Relaxed structures: Im-3m Fe(100) on Fm-3m Co2FeAl(100)

2 cells of Fe(100) on 1 of Co2FeAl(100), with [011] along [011]; the film is strained by −1.2% and −1.2% in the plane and +1.3% along its normal. The learned potential PET-MAD placed the film on the substrate, for up to three pairs of terminations. DFT then relaxed up to 6 Å on each side of the interface, with the rest of the substrate held and the rest of the film rigid, and the same atoms of each slab alone.

The interface (Al5Co10Fe23), relaxed in r2SCAN+rVV10:
38
Lattice="3.9907 0 0 0 3.9907 0 0 0 40.32" pbc="T T F"
Co 1.995 0 7.327
Co 0 1.995 7.327
Fe 0 0 8.738
Al 1.995 1.995 8.738
Co 1.995 0 10.149
Co 0 1.995 10.149
Al 0 0 11.56
Fe 1.995 1.995 11.56
Co 1.995 0 12.971
Co 0 1.995 12.971
Fe 0 0 14.382
Al 1.995 1.995 14.382
Co 3.99 1.995 15.786
Co 1.995 3.99 15.786
Fe 1.995 1.994 17.189
Al 3.99 3.99 17.187
Co 3.989 1.995 18.597
Co 1.995 3.989 18.597
Al 1.994 1.994 19.98
Fe 3.99 3.99 20.008
Fe 3.989 1.993 21.492
Fe 1.993 3.988 21.492
Fe 1.993 1.992 22.892
Fe 3.989 3.988 22.91
Fe 3.988 1.992 24.337
Fe 1.992 3.987 24.337
Fe 1.992 1.992 25.807
Fe 3.988 3.987 25.806
Fe 3.987 1.992 27.237
Fe 1.992 3.987 27.237
Fe 1.992 1.992 28.683
Fe 3.987 3.987 28.683
Fe 3.987 1.992 30.128
Fe 1.992 3.987 30.128
Fe 1.992 1.992 31.574
Fe 3.987 3.987 31.574
Fe 3.987 1.992 33.02
Fe 1.992 3.987 33.02

The strained slab of Im-3m Fe(100) alone (Fe18), relaxed in r2SCAN+rVV10:
18
Lattice="3.9907 0 0 0 3.9907 0 0 0 25.6" pbc="T T F"
Fe 3.987 1.99 7.031
Fe 1.992 3.986 7.031
Fe 1.992 1.991 8.432
Fe 3.987 3.986 8.432
Fe 3.987 1.991 9.895
Fe 1.992 3.987 9.895
Fe 1.992 1.991 11.358
Fe 3.987 3.986 11.358
Fe 3.987 1.991 12.8
Fe 1.992 3.986 12.8
Fe 1.992 1.991 14.246
Fe 3.987 3.986 14.246
Fe 3.987 1.991 15.691
Fe 1.992 3.986 15.691
Fe 1.992 1.991 17.137
Fe 3.987 3.986 17.137
Fe 3.987 1.991 18.583
Fe 1.992 3.986 18.583
